Relaxed crystal structures

BiCl3 (P21/c), relaxed in r2SCAN+D4:
{"group": "P2_1/c", "cell": {"a": 6.333, "b": 8.707, "c": 8.06, "beta": 108.76}, "sites": [["Bi", "4e", 0.0263, 0.2229, 0.1678], ["Cl", "4e", 0.2108, 0.5603, 0.6797], ["Cl", "4e", 0.2114, 0.5671, 0.1805], ["Cl", "4e", 0.337, 0.2517, 0.9647]]}

BiCl3 (R-3), relaxed in r2SCAN+D4:
{"group": "R-3", "cell": {"a": 6.975, "c": 18.063}, "sites": [["Bi", "6c", 0, 0, 0.1665], ["Cl", "18f", 0.3394, 0.317, 0.0818]]}

BiCl3 (Cmc21), relaxed in r2SCAN+D4:
{"group": "Cmc2_1", "cell": {"a": 3.984, "b": 12.06, "c": 8.846}, "sites": [["Bi", "4a", 0, 0.232, 0], ["Cl", "4a", 0, 0.1426, 0.3649], ["Cl", "4a", 0, 0.1446, 0.7347], ["Cl", "4a", 0, 0.4181, 0.5468]]}

BiCl3 (P-1), relaxed in r2SCAN+D4:
{"group": "P-1", "cell": {"a": 8.309, "b": 8.948, "c": 7.984, "alpha": 90.07, "beta": 119.19, "gamma": 65.94}, "sites": [["Bi", "2i", 0.0079, 0.2099, 0.1672], ["Bi", "2i", 0.0072, 0.2844, 0.6668], ["Cl", "2i", 0.2, 0.4794, 0.7356], ["Cl", "2i", 0.1976, 0.8698, 0.2345], ["Cl", "2i", 0.2181, 0.4915, 0.2309], ["Cl", "2i", 0.2143, 0.8447, 0.7276], ["Cl", "2i", 0.2952, 0.137, 0.0298], ["Cl", "2i", 0.296, 0.142, 0.5295]]}

BiCl3 (Pca21), relaxed in r2SCAN+D4:
{"group": "Pca2_1", "cell": {"a": 10.173, "b": 6.435, "c": 7.065}, "sites": [["Bi", "4a", 0.3833, 0.0482, 0.041], ["Cl", "4a", 0.1768, 0.2398, 0.156], ["Cl", "4a", 0.015, 0.7126, 0.2537], ["Cl", "4a", 0.3512, 0.7984, 0.321]]}

BiCl3 (P21/c), relaxed in r2SCAN+D4:
{"group": "P2_1/c", "cell": {"a": 6.467, "b": 7.585, "c": 9.742, "beta": 93.95}, "sites": [["Bi", "4e", -0.0034, 0.7671, 0.2915], ["Cl", "4e", 0.2961, 0.0047, 0.268], ["Cl", "4e", 0.794, 0.9251, 0.0908], ["Cl", "4e", 0.8125, 0.1106, 0.3995]]}

BiBrCl2 (P21/c), relaxed in r2SCAN+D4:
{"group": "P2_1/c", "cell": {"a": 6.543, "b": 8.841, "c": 8.196, "beta": 108.44}, "sites": [["Bi", "4e", 0.0315, 0.2154, 0.1691], ["Cl", "4e", 0.2, 0.5616, 0.6769], ["Cl", "4e", 0.2002, 0.5702, 0.1776], ["Br", "4e", 0.3554, 0.2522, 0.9705]]}
